Relaxed structures: Pd6Pt

In Pd6Pt, every Pt atom was replaced by Co, Ni or Cu. Each began in the structure of Pd6Pt, and the atoms and the lattice relaxed within its symmetry.

Pd6Pt (C2/m), relaxed in SG4 (VASP):
{"group": "C2/m", "cell": {"a": 8.66, "b": 3.883, "c": 6.122, "beta": 98.18}, "sites": [["Pd", "4i", 0.0713, 0.5, 0.7156], ["Pd", "4i", 0.1423, 0, 0.4286], ["Pd", "4i", 0.2145, 0.5, 0.1435], ["Pt", "2a", 0, 0, 0]]}

Pd6Pt (C2/m), relaxed in HSE06 (our DFT code):
{"group": "C2/m", "cell": {"a": 8.715, "b": 3.954, "c": 6.117, "beta": 98.13}, "sites": [["Pd", "4i", 0.0736, 0.5, 0.7178], ["Pd", "4i", 0.1399, 0, 0.4277], ["Pd", "4i", 0.2143, 0.5, 0.1455], ["Pt", "2a", 0, 0, 0]]}

Pd6Co (C2/m), spin-polarized, relaxed in PBEsol (our DFT code):
{"group": "C2/m", "cell": {"a": 8.588, "b": 3.826, "c": 6.07, "beta": 98.09}, "sites": [["Co", "2a", 0, 0, 0], ["Pd", "4i", 0.0681, 0.5, 0.7206], ["Pd", "4i", 0.1427, 0, 0.4234], ["Pd", "4i", 0.2142, 0.5, 0.1378]]}

Pd6Co (C2/m), spin-polarized, relaxed in HSE06 (our DFT code):
{"group": "C2/m", "cell": {"a": 8.724, "b": 3.886, "c": 6.163, "beta": 98.53}, "sites": [["Co", "2a", 0, 0, 0], ["Pd", "4i", 0.0674, 0.5, 0.7164], ["Pd", "4i", 0.144, 0, 0.4225], ["Pd", "4i", 0.2141, 0.5, 0.1379]]}

Pd6Ni (C2/m), spin-polarized, relaxed in PBEsol (our DFT code):
{"group": "C2/m", "cell": {"a": 8.579, "b": 3.827, "c": 6.058, "beta": 98.0}, "sites": [["Ni", "2a", 0, 0, 0], ["Pd", "4i", 0.0681, 0.5, 0.721], ["Pd", "4i", 0.1425, 0, 0.4234], ["Pd", "4i", 0.2156, 0.5, 0.1392]]}

Pd6Ni (C2/m), spin-polarized, relaxed in HSE06 (our DFT code):
{"group": "C2/m", "cell": {"a": 8.678, "b": 3.906, "c": 6.122, "beta": 97.87}, "sites": [["Ni", "2a", 0, 0, 0], ["Pd", "4i", 0.0667, 0.5, 0.7191], ["Pd", "4i", 0.1433, 0, 0.4218], ["Pd", "4i", 0.2192, 0.5, 0.1382]]}

Pd6Cu (C2/m), relaxed in r2SCAN (our DFT code):
{"group": "C2/m", "cell": {"a": 8.697, "b": 3.845, "c": 6.127, "beta": 98.11}, "sites": [["Cu", "2a", 0, 0, 0], ["Pd", "4i", 0.0669, 0.5, 0.7191], ["Pd", "4i", 0.1437, 0, 0.4222], ["Pd", "4i", 0.2159, 0.5, 0.1382]]}

Pd6Cu (C2/m), relaxed in PBEsol (our DFT code):
{"group": "C2/m", "cell": {"a": 8.608, "b": 3.829, "c": 6.068, "beta": 98.09}, "sites": [["Cu", "2a", 0, 0, 0], ["Pd", "4i", 0.0676, 0.5, 0.7186], ["Pd", "4i", 0.1435, 0, 0.4229], ["Pd", "4i", 0.2156, 0.5, 0.1387]]}

Pd6Cu (C2/m), relaxed in SG4 (VASP):
{"group": "C2/m", "cell": {"a": 8.605, "b": 3.827, "c": 6.065, "beta": 98.08}, "sites": [["Cu", "2a", 0, 0, 0], ["Pd", "4i", 0.0677, 0.5, 0.7184], ["Pd", "4i", 0.1435, 0, 0.4231], ["Pd", "4i", 0.2156, 0.5, 0.1388]]}

Pd6Cu (C2/m), relaxed in HSE06 (our DFT code):
{"group": "C2/m", "cell": {"a": 8.82, "b": 3.742, "c": 6.244, "beta": 98.23}, "sites": [["Cu", "2a", 0, 0, 0], ["Pd", "4i", 0.0644, 0.5, 0.7185], ["Pd", "4i", 0.145, 0, 0.4202], ["Pd", "4i", 0.2186, 0.5, 0.138]]}

Pd6Co (C2/m), held on the lattice of Pd6Pt, spin-polarized, relaxed in r2SCAN (our DFT code):
{"group": "C2/m", "cell": {"a": 8.74, "b": 3.918, "c": 6.175, "beta": 98.19}, "sites": [["Co", "2a", 0, 0, 0], ["Pd", "4i", 0.0679, 0.5, 0.7189], ["Pd", "4i", 0.1428, 0, 0.422], ["Pd", "4i", 0.2144, 0.5, 0.1379]]}

Pd6Co (C2/m), held on the lattice of Pd6Pt, spin-polarized, relaxed in PBEsol (our DFT code):
{"group": "C2/m", "cell": {"a": 8.669, "b": 3.886, "c": 6.128, "beta": 98.18}, "sites": [["Co", "2a", 0, 0, 0], ["Pd", "4i", 0.068, 0.5, 0.7205], ["Pd", "4i", 0.1427, 0, 0.4229], ["Pd", "4i", 0.2144, 0.5, 0.1377]]}

Pd6Co (C2/m), held on the lattice of Pd6Pt, spin-polarized, relaxed in HSE06 (our DFT code):
{"group": "C2/m", "cell": {"a": 8.716, "b": 3.955, "c": 6.115, "beta": 98.14}, "sites": [["Co", "2a", 0, 0, 0], ["Pd", "4i", 0.067, 0.5, 0.7165], ["Pd", "4i", 0.1438, 0, 0.4218], ["Pd", "4i", 0.2156, 0.5, 0.1382]]}
